Relaxed point defects in InGa2O3N (R3m)

Each is one defect in a periodic cell, named by the atoms that it adds and removes. Nearby atoms may have rearranged, and its site needn't be the most stable one. Unless it was free, the lattice is the bulk crystal's, which may come from another functional.

Ga in place of one N atom (Ga19In9N8O27, charge +3, atomic moments summing to 0.7 μB), loosely relaxed in r2SCAN:
63
Lattice="-4.9393 -8.5552 0 4.9393 -8.5552 0 1.6464 -4.7529 8.5884" pbc="T T T"
In -1.642 -14.289 0.143
In -3.319 -11.384 0.147
In 0.01 -11.399 0.128
O 3.427 -7.73 1.045
O 0.015 -7.601 1.024
O -1.638 -4.739 1.026
O 0.025 -13.339 1.136
O -1.661 -10.416 1.137
O 1.683 -10.432 1.079
O -3.46 -7.695 1.099
O 1.593 -4.783 1.092
O -0.046 -1.722 1.067
Ga -0.024 -17.118 2.063
Ga 3.307 -13.292 2.952
Ga 1.657 -10.447 2.984
Ga 0.027 -7.602 2.952
Ga 1.617 -4.777 2.991
Ga 0.015 -13.282 3.061
Ga -1.609 -10.457 3.063
Ga 1.923 -16.016 3.15
Ga 4.967 -10.679 3.223
Ga 3.117 -7.489 3.231
N -1.675 -14.181 3.507
N 1.678 -14.201 3.503
N -3.229 -11.48 3.506
N 0.041 -11.389 3.494
N 3.258 -11.432 3.521
N -1.562 -8.563 3.511
N 1.599 -8.576 3.53
N -0.013 -5.711 3.481
O 1.537 -16.224 5.341
O 4.936 -10.327 5.344
O 3.4 -7.672 5.353
Ga -1.6 -14.253 5.487
Ga 1.638 -14.252 5.546
Ga -3.263 -11.367 5.485
Ga 0.014 -11.399 5.514
Ga -1.64 -8.564 5.547
Ga -0.064 -5.738 5.456
O 0.015 -13.293 5.554
O 3.266 -13.297 5.64
Ga 3.27 -11.408 5.55
O -1.624 -10.449 5.552
Ga 1.629 -8.571 5.552
O -0.004 -7.625 5.65
O 1.633 -4.758 5.704
O 1.643 -10.456 5.768
Ga 0.004 -17.108 5.901
O 1.587 -19.829 7.445
O -1.568 -14.373 7.45
O 4.845 -14.31 7.446
O 3.194 -17.088 7.503
O 1.615 -14.352 7.502
O -0.081 -11.451 7.543
O 3.405 -11.387 7.523
O 1.717 -8.462 7.53
O -0.011 -17.114 7.71
In 1.634 -4.754 7.931
In 1.646 -10.454 8.43
In 3.268 -18.991 8.549
In 0.003 -13.336 8.549
In 3.278 -13.327 8.489
In -0.028 -7.605 8.49

Ga in place of one N atom (Ga19In9N8O27, charge +5, atomic moments summing to 0.7 μB), loosely relaxed in r2SCAN:
63
Lattice="-4.9393 -8.5552 0 4.9393 -8.5552 0 1.6464 -4.7529 8.5884" pbc="T T T"
In -3.294 -11.395 0.149
In 0.01 -11.4 0.115
In -1.638 -14.266 0.151
O 0.029 -7.604 1.019
O -1.631 -4.729 1.018
O 0.033 -13.339 1.127
O -1.657 -10.412 1.128
O 1.698 -10.426 1.065
O -3.457 -7.701 1.105
O 1.601 -4.779 1.104
O 3.412 -7.687 1.263
O -0.011 -1.757 1.255
Ga 0.009 -17.107 1.901
Ga 3.29 -13.311 2.93
Ga -0.004 -7.607 2.931
Ga 0.02 -13.269 3.044
Ga -1.602 -10.459 3.044
Ga 1.63 -10.466 2.963
Ga 1.618 -4.769 2.995
Ga 1.972 -15.973 3.174
Ga 4.907 -10.866 3.189
Ga 2.92 -7.429 3.192
N -1.663 -14.188 3.496
N 1.67 -14.189 3.51
N -3.238 -11.458 3.497
N 3.198 -11.467 3.55
N 0.027 -11.393 3.499
N -1.572 -8.571 3.512
N -0.016 -5.714 3.48
N 1.546 -8.609 3.553
O 1.528 -16.227 5.304
O 4.923 -10.319 5.288
O 3.403 -7.686 5.283
Ga -1.571 -14.27 5.471
Ga 0.008 -11.4 5.519
Ga -3.267 -11.334 5.473
Ga -0.052 -5.731 5.457
Ga 1.644 -14.248 5.554
O 0.02 -13.294 5.561
Ga 3.264 -11.415 5.576
O -1.627 -10.443 5.563
Ga -1.639 -8.561 5.554
Ga 1.623 -8.575 5.576
O 3.284 -13.309 5.7
O -0.007 -7.607 5.7
O 1.66 -4.744 5.652
O 1.64 -10.459 5.813
Ga 0 -17.109 5.883
O 1.569 -19.807 7.448
O -1.548 -14.404 7.444
O 3.189 -17.076 7.497
O 1.624 -14.364 7.496
O 4.921 -14.268 7.512
O -0.096 -11.461 7.56
O 3.436 -11.392 7.555
O 1.73 -8.439 7.554
O -0.01 -17.116 7.686
In -3.215 -13.265 7.819
In 1.649 -10.455 8.432
In 3.277 -18.965 8.531
In 0.032 -13.345 8.531
In 3.271 -13.332 8.466
In -0.033 -7.611 8.466

Ga in place of one N atom (Ga19In9N8O27, charge -1, atomic moments summing to 0.8 μB), loosely relaxed in r2SCAN:
63
Lattice="-4.9393 -8.5552 0 4.9393 -8.5552 0 1.6464 -4.7529 8.5884" pbc="T T T"
In -0.015 -5.708 0.026
In 0.007 -11.402 0.082
In 0.005 -17.101 0.222
O -0.012 -13.348 1.044
O -1.687 -10.446 1.045
O -3.087 -7.485 0.989
O 3.114 -7.49 0.952
O 1.661 -4.741 1.029
O 0.009 -2.099 0.962
O 1.674 -10.438 1.09
O -0.007 -7.628 1.053
O -1.672 -4.739 1.053
Ga 1.922 -16.022 2.879
Ga 5.029 -10.745 2.879
Ga 3.092 -7.406 2.876
Ga -0.005 -13.319 2.961
Ga 3.304 -13.303 2.964
Ga -1.65 -10.458 2.962
Ga 1.683 -10.431 3.047
Ga 0.013 -7.6 2.964
Ga 1.657 -4.755 2.97
Ga -0.019 -17.12 3.35
N 0.003 -11.411 3.442
N -1.674 -14.166 3.511
N 1.681 -14.187 3.48
N -3.216 -11.486 3.513
N 3.324 -11.464 3.487
N -1.551 -8.57 3.485
N 1.605 -8.5 3.49
N -0.004 -5.706 3.452
O 1.657 -10.446 5.404
Ga 1.646 -14.274 5.49
Ga -1.679 -14.236 5.53
Ga -3.288 -11.446 5.534
Ga 0.006 -11.402 5.464
Ga 3.296 -11.428 5.496
Ga -1.66 -8.547 5.489
Ga 1.628 -8.534 5.494
Ga -0.003 -5.703 5.522
Ga -0.039 -17.135 5.637
O 1.689 -16.133 5.592
O -0.001 -13.317 5.621
O -1.656 -10.452 5.619
O 1.61 -4.773 5.565
O 3.294 -13.337 5.653
O -0.026 -7.582 5.663
O 4.95 -10.596 5.871
O 3.181 -7.524 5.875
O 0.059 -11.37 7.432
O 0.049 -17.082 7.544
O 3.239 -17.091 7.511
O 1.635 -14.312 7.511
O 3.146 -11.407 7.466
O 1.573 -8.672 7.47
O 1.712 -20.058 7.561
O -1.701 -14.151 7.562
O 4.988 -14.226 7.553
In 0.023 -13.296 8.434
In 3.269 -13.32 8.447
In 4.919 -10.482 8.362
In -1.625 -10.439 8.438
In -0.025 -7.611 8.446
In 3.26 -7.603 8.364

In in place of one O atom (Ga18In10N9O26, charge +1), loosely relaxed in r2SCAN:
63
Lattice="-4.9393 -8.5552 0 4.9393 -8.5552 0 1.6464 -4.7529 8.5884" pbc="T T T"
In -0.045 -5.698 0.009
O 0.013 -1.948 0.937
O -3.299 -7.585 0.993
O 3.218 -7.581 0.963
O -0.011 -7.631 1.057
O 1.598 -4.766 1.111
O -1.71 -4.71 1.062
O -1.889 -10.29 1.223
O -0.037 -13.743 1.283
In 0.194 -11.401 1.271
O 2.017 -10.215 1.26
Ga 4.935 -10.493 2.815
Ga 3.217 -7.548 2.84
Ga 1.669 -16.119 2.875
Ga 3.291 -13.273 2.991
Ga -0.002 -7.574 2.995
Ga 1.606 -4.732 3.035
Ga -1.769 -10.392 3.136
N -0.034 -17.095 3.181
Ga -0.036 -13.447 3.192
Ga 1.806 -10.336 3.223
N 0.023 -11.385 3.396
N -1.73 -14.292 3.539
N 1.689 -14.277 3.508
N -3.379 -11.39 3.517
N 3.378 -11.394 3.547
N -1.665 -8.486 3.49
N 1.657 -8.455 3.542
N -0.035 -5.684 3.46
Ga -0.111 -17.127 5.036
O -0.04 -13.271 5.415
O -1.649 -10.491 5.413
Ga -1.6 -8.553 5.446
O 1.524 -16.212 5.503
Ga -1.708 -14.258 5.531
Ga 1.657 -14.193 5.457
Ga -3.354 -11.375 5.52
O 1.63 -10.439 5.453
Ga 1.645 -8.501 5.545
Ga -0.025 -5.671 5.477
O 3.289 -13.26 5.617
Ga -0.006 -11.39 5.559
Ga 3.324 -11.366 5.558
O 0.008 -7.554 5.571
O 1.599 -4.717 5.584
O 4.921 -10.289 5.716
O 3.362 -7.637 5.677
O 3.315 -17.194 7.347
O 1.541 -14.233 7.383
O 1.611 -19.917 7.47
In 1.044 -16.43 7.531
O -1.667 -14.212 7.461
O 4.907 -14.246 7.464
O -0.016 -11.402 7.493
O 3.233 -11.368 7.504
O 1.599 -8.598 7.485
In 3.242 -18.986 8.537
In 4.874 -16.15 8.454
In 3.239 -13.335 8.461
In 6.547 -13.295 8.51
In 3.31 -7.642 8.467
In -0.032 -13.312 8.561
In 4.891 -10.42 8.564

In in place of one O atom (Ga18In10N9O26, charge +3), loosely relaxed in r2SCAN:
63
Lattice="-4.9393 -8.5552 0 4.9393 -8.5552 0 1.6464 -4.7529 8.5884" pbc="T T T"
In -0.024 -5.69 0.03
O -3.279 -7.572 0.985
O 0.005 -7.646 1.034
O 3.213 -7.575 0.962
O -1.704 -4.688 1.034
O -0.04 -1.943 0.962
O 1.651 -4.722 1.094
O -0.003 -13.428 1.194
In 0.087 -11.344 1.234
O -1.762 -10.362 1.192
O 1.833 -10.322 1.179
Ga 4.926 -10.52 2.827
Ga 3.207 -7.549 2.827
Ga 1.689 -16.115 2.869
Ga 3.296 -13.28 2.968
Ga 0.007 -7.583 2.967
N -0.034 -17.105 3.103
Ga 1.632 -4.738 3.063
Ga -0.016 -13.417 3.192
Ga -1.761 -10.383 3.184
Ga 1.781 -10.356 3.251
N 0.003 -11.385 3.388
N -1.685 -14.302 3.53
N 1.69 -14.267 3.487
N -3.366 -11.382 3.529
N -1.65 -8.483 3.485
N -0.025 -5.697 3.472
N 3.369 -11.407 3.55
N 1.662 -8.456 3.552
Ga -0.143 -17.166 4.914
O 1.489 -16.227 5.432
O 1.633 -10.438 5.433
Ga -1.672 -14.273 5.539
Ga 1.66 -14.212 5.451
O -0.009 -13.268 5.476
Ga -3.34 -11.38 5.539
O -1.637 -10.444 5.49
Ga -1.626 -8.532 5.452
Ga -0.016 -5.688 5.488
Ga 0.004 -11.38 5.565
Ga 3.323 -11.375 5.556
Ga 1.665 -8.507 5.558
O 1.631 -4.734 5.563
O 3.272 -13.283 5.704
O 4.934 -10.261 5.739
O 3.436 -7.668 5.74
O -0.018 -7.597 5.713
In 0.935 -16.531 7.384
O 1.625 -19.924 7.492
O 3.079 -17.074 7.465
O 1.549 -14.41 7.454
O -1.646 -14.256 7.492
O 4.94 -14.229 7.479
O 0.007 -11.378 7.492
O 3.242 -11.339 7.498
O 1.656 -8.593 7.499
In 3.245 -13.323 8.391
In -0.062 -7.597 8.386
In -0.01 -13.302 8.519
In 6.563 -13.293 8.53
In -1.67 -10.43 8.514
In 4.903 -10.452 8.563
In 3.252 -7.597 8.568

In in place of one O atom (Ga18In10N9O26, charge +5), loosely relaxed in r2SCAN:
63
Lattice="-4.9393 -8.5552 0 4.9393 -8.5552 0 1.6464 -4.7529 8.5884" pbc="T T T"
In -0.006 -11.412 0.124
In 3.31 -11.406 0.161
O 3.415 -7.661 0.954
O 0.024 -7.6 0.965
O 1.64 -4.725 0.976
O 0.029 -13.375 1.085
O -1.691 -10.57 1.109
O 1.641 -10.434 1.135
O -1.651 -4.813 1.115
O 0.03 -1.964 1.193
In -3.338 -9.253 1.703
Ga 0 -7.603 2.926
Ga 3.311 -7.638 2.871
Ga 1.62 -4.747 2.871
Ga 0.007 -13.312 2.967
Ga 3.305 -13.313 3.044
Ga 1.654 -10.437 3.046
N -1.775 -8.548 3.05
Ga -1.548 -10.565 3.173
N -1.651 -14.271 3.346
Ga 4.833 -10.589 3.259
N 0.025 -17.111 3.433
N 0.027 -5.705 3.438
N 0.061 -11.467 3.545
N -3.28 -11.449 3.504
N 3.211 -11.448 3.544
N 1.684 -8.529 3.467
Ga 1.668 -16.021 3.561
N 1.62 -14.172 3.56
Ga -1.648 -14.254 5.236
O -0.119 -7.693 5.312
O -1.631 -10.352 5.418
Ga -0.034 -5.769 5.407
O 1.7 -16.19 5.485
Ga -3.27 -11.386 5.484
Ga 0.01 -11.389 5.527
O 4.927 -10.448 5.488
Ga 1.618 -8.531 5.48
Ga -0.026 -17.116 5.593
Ga 1.669 -14.18 5.567
O 3.32 -13.306 5.563
Ga 3.253 -11.418 5.559
O 1.629 -10.429 5.677
O -0.079 -13.347 5.823
O 3.31 -7.496 5.797
O 1.692 -4.806 5.759
Ga -1.629 -8.551 5.852
O 4.802 -14.464 7.407
O 1.718 -19.828 7.46
O 0.104 -17.124 7.503
O 1.781 -14.398 7.472
O 3.335 -11.429 7.507
O -0.09 -11.321 7.527
O 1.536 -8.486 7.478
O 3.297 -17.059 7.662
In 1.386 -4.706 7.993
O -1.655 -13.98 8.122
In 0.262 -13.263 8.207
In 3.294 -7.671 8.322
In 1.66 -10.422 8.488
In 3.303 -18.934 8.579
In 3.328 -13.333 8.566
In 4.938 -10.451 8.567

In in place of one O atom (Ga18In10N9O26, charge -1), loosely relaxed in r2SCAN:
63
Lattice="-4.9393 -8.5552 0 4.9393 -8.5552 0 1.6464 -4.7529 8.5884" pbc="T T T"
In -0.034 -5.724 0.024
O -3.283 -7.594 1.01
O 3.222 -7.565 0.953
O -0.008 -1.986 0.953
O -0.011 -7.663 1.075
O 1.583 -4.793 1.125
O -1.702 -4.738 1.076
O 0.007 -13.69 1.294
In 0.129 -11.299 1.259
O -2.01 -10.233 1.311
O 2.043 -10.225 1.275
Ga 4.938 -10.541 2.825
Ga 3.224 -7.571 2.824
Ga 1.677 -16.145 2.882
Ga 3.291 -13.317 2.999
Ga -0.001 -7.609 2.998
Ga 1.616 -4.777 3.031
N -0.032 -17.134 3.176
Ga -0.023 -13.446 3.172
Ga -1.783 -10.405 3.186
Ga 1.807 -10.369 3.229
N 0.011 -11.398 3.405
N -1.708 -14.325 3.532
N 1.686 -14.309 3.526
N -3.378 -11.439 3.534
N 3.369 -11.437 3.54
N -1.666 -8.492 3.53
N 1.664 -8.481 3.544
N -0.03 -5.727 3.461
Ga -0.109 -17.179 5.034
O -0.042 -13.284 5.409
O -1.652 -10.496 5.414
O 1.634 -10.466 5.431
O 1.503 -16.238 5.518
Ga -1.689 -14.294 5.529
Ga 1.651 -14.224 5.478
Ga -3.344 -11.433 5.532
Ga -1.613 -8.56 5.482
Ga -0.016 -5.716 5.481
O 3.306 -13.304 5.579
Ga -0.011 -11.41 5.58
Ga 3.321 -11.416 5.551
Ga 1.659 -8.531 5.557
O 0.015 -7.598 5.598
O 1.607 -4.78 5.556
O 4.92 -10.361 5.664
O 3.377 -7.675 5.677
O 3.274 -17.194 7.379
O 1.567 -14.208 7.371
O 1.667 -20.008 7.453
O 4.904 -14.277 7.464
O -1.67 -14.224 7.452
O -0.012 -11.41 7.498
O 3.212 -11.412 7.486
O 1.608 -8.625 7.49
In 0.99 -16.559 7.553
In -1.61 -16.199 8.497
In -0.023 -13.355 8.549
In 3.241 -13.354 8.462
In 4.921 -10.408 8.484
In -0.068 -7.628 8.462
In 1.614 -4.775 8.523
In 3.238 -19.005 8.552

In in place of one O atom (Ga18In10N9O26, charge -3), loosely relaxed in r2SCAN:
63
Lattice="-4.9393 -8.5552 0 4.9393 -8.5552 0 1.6464 -4.7529 8.5884" pbc="T T T"
In 1.535 -14.252 0.065
In -1.719 -8.618 0.057
In -0.072 -5.72 0.14
O 3.234 -7.529 0.937
O 0.01 -1.955 0.935
In -0.051 -11.4 1.002
O 1.882 -10.292 1.124
O -0.046 -7.675 1.145
O -3.346 -7.609 1.069
O -1.747 -4.723 1.152
O -0.084 -13.62 1.27
O -2.004 -10.325 1.276
O 1.461 -4.837 1.269
Ga 4.923 -10.484 2.825
Ga 3.24 -7.572 2.825
Ga 1.662 -16.126 2.951
Ga 3.261 -13.26 3.074
N -0.026 -11.394 3.142
Ga 1.703 -10.398 3.059
Ga 0.001 -7.626 3.066
Ga 1.53 -4.801 3.136
Ga -0.091 -13.386 3.18
Ga -1.784 -10.458 3.183
N -0.024 -17.101 3.271
N -1.747 -14.326 3.547
N 1.607 -14.264 3.51
N -3.422 -11.431 3.548
N 3.311 -11.338 3.456
N -1.692 -8.548 3.511
N 1.69 -8.535 3.458
N -0.116 -5.753 3.529
Ga 0.049 -17.06 5.181
O -0.112 -13.199 5.35
O -1.635 -10.562 5.356
O 1.509 -10.514 5.387
Ga -1.743 -14.305 5.536
Ga 1.688 -14.044 5.456
O 3.312 -13.051 5.46
Ga -3.401 -11.438 5.538
Ga 3.261 -11.261 5.517
Ga -1.478 -8.586 5.463
Ga 1.731 -8.623 5.517
O 0.2 -7.695 5.485
Ga -0.235 -5.822 5.534
O 1.511 -4.811 5.558
O 4.863 -10.357 5.655
O 3.319 -7.69 5.656
O 2.921 -15.393 5.8
Ga -0.066 -11.416 5.815
In 1.329 -16.311 7.107
O 3.517 -17.383 7.373
O 1.503 -13.853 7.356
O 1.638 -19.965 7.456
O 4.862 -14.277 7.466
O -1.673 -14.23 7.455
O 3.125 -11.352 7.499
O 1.588 -8.695 7.502
O -0.07 -11.417 7.659
In 4.833 -10.247 8.384
In 3.395 -7.766 8.39
In 3.229 -13.282 8.475
In -0.034 -7.639 8.474
In 1.582 -4.767 8.475

In in place of one O atom (Ga18In10N9O26, charge +2, atomic moments summing to 0.8 μB), loosely relaxed in r2SCAN:
63
Lattice="-4.9393 -8.5552 0 4.9393 -8.5552 0 1.6464 -4.7529 8.5884" pbc="T T T"
In -0.028 -5.691 0.013
O -3.289 -7.577 0.981
O -0.002 -7.636 1.041
O 3.223 -7.59 0.968
O -1.701 -4.703 1.044
O -0.014 -1.941 0.951
O 1.643 -4.739 1.089
O -0.003 -13.578 1.243
O -1.819 -10.313 1.218
O 1.891 -10.291 1.203
In 0.098 -11.386 1.289
Ga 4.928 -10.502 2.831
Ga 3.217 -7.555 2.847
Ga 1.674 -16.121 2.866
Ga 3.299 -13.276 2.975
Ga 0.005 -7.576 2.978
Ga 1.623 -4.733 3.036
N -0.031 -17.101 3.137
Ga -0.022 -13.444 3.204
Ga -1.775 -10.38 3.177
Ga 1.786 -10.354 3.231
N 0.006 -11.389 3.411
N -1.71 -14.293 3.532
N 1.693 -14.277 3.5
N -3.374 -11.39 3.522
N 3.366 -11.399 3.54
N -1.661 -8.478 3.492
N 1.656 -8.466 3.533
N -0.022 -5.686 3.454
Ga -0.124 -17.142 4.992
O 1.631 -10.444 5.448
O 1.498 -16.22 5.458
Ga -1.694 -14.27 5.538
Ga 1.663 -14.199 5.457
O -0.025 -13.276 5.454
Ga -3.357 -11.376 5.536
O -1.649 -10.466 5.452
Ga -1.608 -8.539 5.456
Ga 1.652 -8.505 5.548
Ga -0.019 -5.678 5.474
O 3.289 -13.268 5.633
Ga -0.007 -11.391 5.567
Ga 3.325 -11.371 5.558
O 0.002 -7.569 5.616
O 1.612 -4.725 5.589
O 4.918 -10.283 5.722
O 3.377 -7.65 5.686
O 3.199 -17.121 7.4
O 1.564 -14.311 7.412
O 1.613 -19.912 7.485
In 1.022 -16.456 7.459
O -1.653 -14.231 7.476
O 4.917 -14.241 7.475
O 0.001 -11.389 7.493
O 3.247 -11.36 7.508
O 1.618 -8.595 7.489
In 3.248 -13.333 8.446
In -0.063 -7.594 8.436
In 3.267 -18.985 8.516
In -0.016 -13.305 8.532
In 3.272 -7.61 8.511
In 1.615 -4.743 8.511
In 4.905 -10.454 8.579

In in place of one O atom (Ga18In10N9O26, charge +4, atomic moments summing to 0.8 μB), loosely relaxed in r2SCAN:
63
Lattice="-4.9393 -8.5552 0 4.9393 -8.5552 0 1.6464 -4.7529 8.5884" pbc="T T T"
In -0.031 -5.695 0.036
O 0.007 -7.659 1.028
O -3.287 -7.578 0.975
O 3.209 -7.606 0.971
O -1.714 -4.679 1.026
O -0.07 -1.934 0.971
O -0.056 -13.385 1.134
O -1.754 -10.435 1.129
O 1.684 -4.706 1.063
O 1.866 -10.305 1.192
In 0.132 -11.317 1.266
Ga 4.919 -10.514 2.832
Ga 3.21 -7.557 2.832
Ga 1.686 -16.116 2.853
Ga 3.296 -13.272 2.961
Ga 0.012 -7.586 2.962
N -0.031 -17.104 3.103
Ga 1.632 -4.738 3.066
Ga -0.034 -13.407 3.191
Ga -1.764 -10.404 3.186
Ga 1.794 -10.349 3.285
N 0.005 -11.384 3.395
N -1.688 -14.307 3.529
N 1.679 -14.261 3.451
N -3.374 -11.382 3.527
N -1.651 -8.496 3.452
N -0.028 -5.697 3.457
N 3.379 -11.404 3.574
N 1.67 -8.448 3.576
Ga -0.135 -17.161 4.909
O 1.502 -16.216 5.415
Ga 1.657 -14.199 5.42
O 1.635 -10.436 5.442
Ga -1.617 -8.538 5.424
Ga -1.67 -14.274 5.544
O -0.011 -13.268 5.472
Ga -3.34 -11.379 5.543
O -1.638 -10.446 5.479
Ga -0.02 -5.688 5.482
Ga 0.006 -11.379 5.581
Ga 3.328 -11.37 5.573
Ga 1.671 -8.503 5.574
O 1.631 -4.734 5.558
O 3.263 -13.286 5.702
O -0.024 -7.601 5.712
O 4.95 -10.217 5.805
O 3.483 -7.674 5.807
In 1.004 -16.49 7.378
O 1.62 -19.924 7.5
O 3.062 -17.08 7.46
O 1.537 -14.422 7.451
O -1.649 -14.262 7.5
O 4.936 -14.231 7.469
O 0.005 -11.38 7.499
O 3.235 -11.348 7.506
O 1.646 -8.596 7.506
In 3.244 -13.333 8.386
In -0.072 -7.594 8.38
In -0.015 -13.301 8.519
In 6.556 -13.298 8.525
In -1.67 -10.436 8.515
In 4.891 -10.511 8.578
In 3.194 -7.58 8.583

In in place of one O atom (Ga18In10N9O26, charge -2, atomic moments summing to 0.7 μB), loosely relaxed in r2SCAN:
63
Lattice="-4.9393 -8.5552 0 4.9393 -8.5552 0 1.6464 -4.7529 8.5884" pbc="T T T"
In 1.533 -14.257 0.058
In -1.727 -8.613 0.055
In -0.082 -5.723 0.136
O 3.231 -7.537 0.939
O 0.008 -1.951 0.934
In -0.058 -11.417 1.015
O 1.866 -10.303 1.12
O -0.051 -7.682 1.132
O -3.355 -7.613 1.064
O -1.761 -4.722 1.14
O -0.099 -13.632 1.258
O -1.99 -10.335 1.257
O 1.452 -4.85 1.273
Ga 4.923 -10.477 2.825
Ga 3.244 -7.573 2.83
Ga 1.664 -16.126 2.95
Ga 3.263 -13.255 3.064
N -0.027 -11.4 3.149
Ga 1.703 -10.399 3.061
Ga 0.009 -7.621 3.055
Ga 1.527 -4.799 3.14
Ga -0.096 -13.391 3.178
Ga -1.786 -10.461 3.176
N -0.019 -17.097 3.282
N 1.606 -14.26 3.502
N 3.316 -11.334 3.46
N -1.685 -8.551 3.5
N 1.695 -8.535 3.46
N -0.119 -5.75 3.529
N -1.75 -14.326 3.554
N -3.424 -11.427 3.551
Ga 0.053 -17.053 5.192
Ga 1.701 -14.022 5.44
O -0.106 -13.202 5.356
O -1.634 -10.559 5.355
O 1.512 -10.51 5.391
Ga -1.437 -8.583 5.439
Ga -1.749 -14.3 5.539
O 3.316 -13.044 5.474
Ga -3.403 -11.434 5.539
Ga 3.27 -11.253 5.518
Ga 1.744 -8.616 5.518
O 0.218 -7.678 5.488
Ga -0.23 -5.812 5.534
O 1.514 -4.799 5.571
O 4.871 -10.339 5.686
O 3.335 -7.682 5.682
O 2.919 -15.396 5.777
Ga -0.064 -11.413 5.805
In 1.395 -16.286 7.106
O 3.5 -17.383 7.352
O 1.488 -13.91 7.353
O 1.623 -19.949 7.462
O 4.858 -14.277 7.47
O -1.672 -14.239 7.459
O 3.118 -11.361 7.503
O 1.578 -8.696 7.504
O -0.075 -11.424 7.65
In 4.806 -10.262 8.415
In 3.379 -7.778 8.404
In 3.222 -13.289 8.473
In -0.039 -7.638 8.471
In 1.578 -4.765 8.47

In in place of one N atom (Ga18In10N8O27, charge +2), loosely relaxed in r2SCAN:
63
Lattice="-4.9393 -8.5552 0 4.9393 -8.5552 0 1.6464 -4.7529 8.5884" pbc="T T T"
In -0.003 -11.408 0.148
In 3.286 -5.751 0.079
In 1.601 -2.833 0.088
O 3.371 -7.746 0.828
O -0.089 -1.796 0.881
O 0.012 -7.61 1.046
O -1.647 -4.746 1.048
O -0.001 -13.362 1.135
O -1.689 -10.425 1.133
O 1.662 -10.441 1.099
O -3.269 -7.586 1.126
O 1.604 -4.782 1.095
In 0.022 -17.091 2.238
Ga -0.008 -13.279 3.047
Ga 3.305 -13.252 2.968
Ga -1.617 -10.474 3.048
Ga 1.676 -10.435 3.009
Ga 0.062 -7.621 2.969
Ga 1.603 -4.78 2.992
Ga 2.111 -15.91 3.071
Ga 5.039 -10.7 3.25
Ga 3.124 -7.406 3.303
N 1.672 -14.166 3.516
N 0.04 -11.389 3.476
N 3.296 -11.419 3.523
N -1.53 -8.585 3.521
N 1.625 -8.551 3.54
N -0.03 -5.719 3.467
N -1.704 -14.104 3.577
N -3.186 -11.528 3.564
O 1.562 -16.211 5.363
O 4.956 -10.351 5.416
O 3.386 -7.635 5.434
Ga -0.09 -5.753 5.442
Ga -1.623 -14.212 5.539
Ga -3.244 -11.396 5.528
Ga 0.019 -11.398 5.5
Ga 3.272 -11.401 5.545
Ga 1.627 -14.254 5.557
O 0.019 -13.285 5.589
O 3.246 -13.292 5.599
O 1.643 -10.459 5.621
O -1.612 -10.448 5.574
Ga -1.647 -8.573 5.559
Ga 1.631 -8.578 5.553
O -0.01 -7.646 5.606
O 1.574 -4.785 5.751
Ga 0.016 -17.101 5.867
O 4.733 -14.385 7.386
O 1.633 -19.859 7.459
O 3.18 -17.101 7.518
O 1.598 -14.361 7.515
O -1.585 -14.318 7.475
O -0.028 -11.423 7.527
O 3.333 -11.368 7.491
O 1.697 -8.537 7.5
O -0.012 -17.113 7.699
In 1.523 -4.818 7.976
In -0.005 -13.32 8.545
In 3.251 -13.332 8.482
In -1.661 -10.452 8.544
In 1.641 -10.461 8.495
In -0.045 -7.63 8.491

In in place of one N atom (Ga18In10N8O27, charge +4), loosely relaxed in r2SCAN:
63
Lattice="-4.9393 -8.5552 0 4.9393 -8.5552 0 1.6464 -4.7529 8.5884" pbc="T T T"
In -1.645 -14.264 0.117
In -3.296 -11.403 0.116
In 0.015 -11.398 0.112
O -3.381 -7.66 0.998
O 0.017 -7.598 1.029
O -1.631 -4.741 1.028
O 0.027 -13.338 1.123
O -1.659 -10.42 1.124
O 1.692 -10.43 1.077
O 1.605 -4.777 1.095
O 3.295 -7.631 1.174
O -0.02 -1.881 1.157
In 0.005 -17.108 2.169
Ga 3.289 -13.315 2.936
Ga -0.01 -7.607 2.938
Ga 0.016 -13.275 3.039
Ga -1.61 -10.459 3.04
Ga 1.628 -10.465 2.975
Ga 1.626 -4.764 2.984
Ga 1.973 -15.973 3.203
Ga 4.914 -10.891 3.173
Ga 2.891 -7.404 3.172
N -1.672 -14.177 3.507
N 1.673 -14.184 3.519
N -3.235 -11.47 3.508
N 3.202 -11.473 3.542
N 0.019 -11.397 3.494
N -1.567 -8.571 3.524
N 1.539 -8.601 3.545
N -0.008 -5.709 3.483
O 4.926 -10.337 5.321
O 3.391 -7.677 5.31
O 1.555 -16.211 5.367
Ga -1.581 -14.266 5.482
Ga 0.008 -11.4 5.513
Ga -3.268 -11.347 5.486
Ga -0.037 -5.722 5.471
Ga 1.65 -14.24 5.57
O 0.02 -13.298 5.56
Ga 3.265 -11.413 5.569
O -1.631 -10.442 5.563
Ga -1.629 -8.559 5.57
Ga 1.624 -8.576 5.566
O 3.292 -13.308 5.684
O 1.642 -10.458 5.737
O -0.003 -7.6 5.686
O 1.66 -4.745 5.686
Ga 0.001 -17.109 5.857
O 1.573 -19.819 7.444
O -1.552 -14.398 7.438
O 3.211 -17.082 7.513
O 1.631 -14.343 7.512
O 4.917 -14.268 7.508
O -0.056 -11.439 7.522
O 3.401 -11.38 7.527
O 1.724 -8.475 7.523
O 0 -17.111 7.667
In -3.222 -13.274 7.899
In 1.648 -10.455 8.438
In 0.022 -13.327 8.53
In 3.282 -13.315 8.491
In -1.652 -10.429 8.53
In -0.011 -7.609 8.488
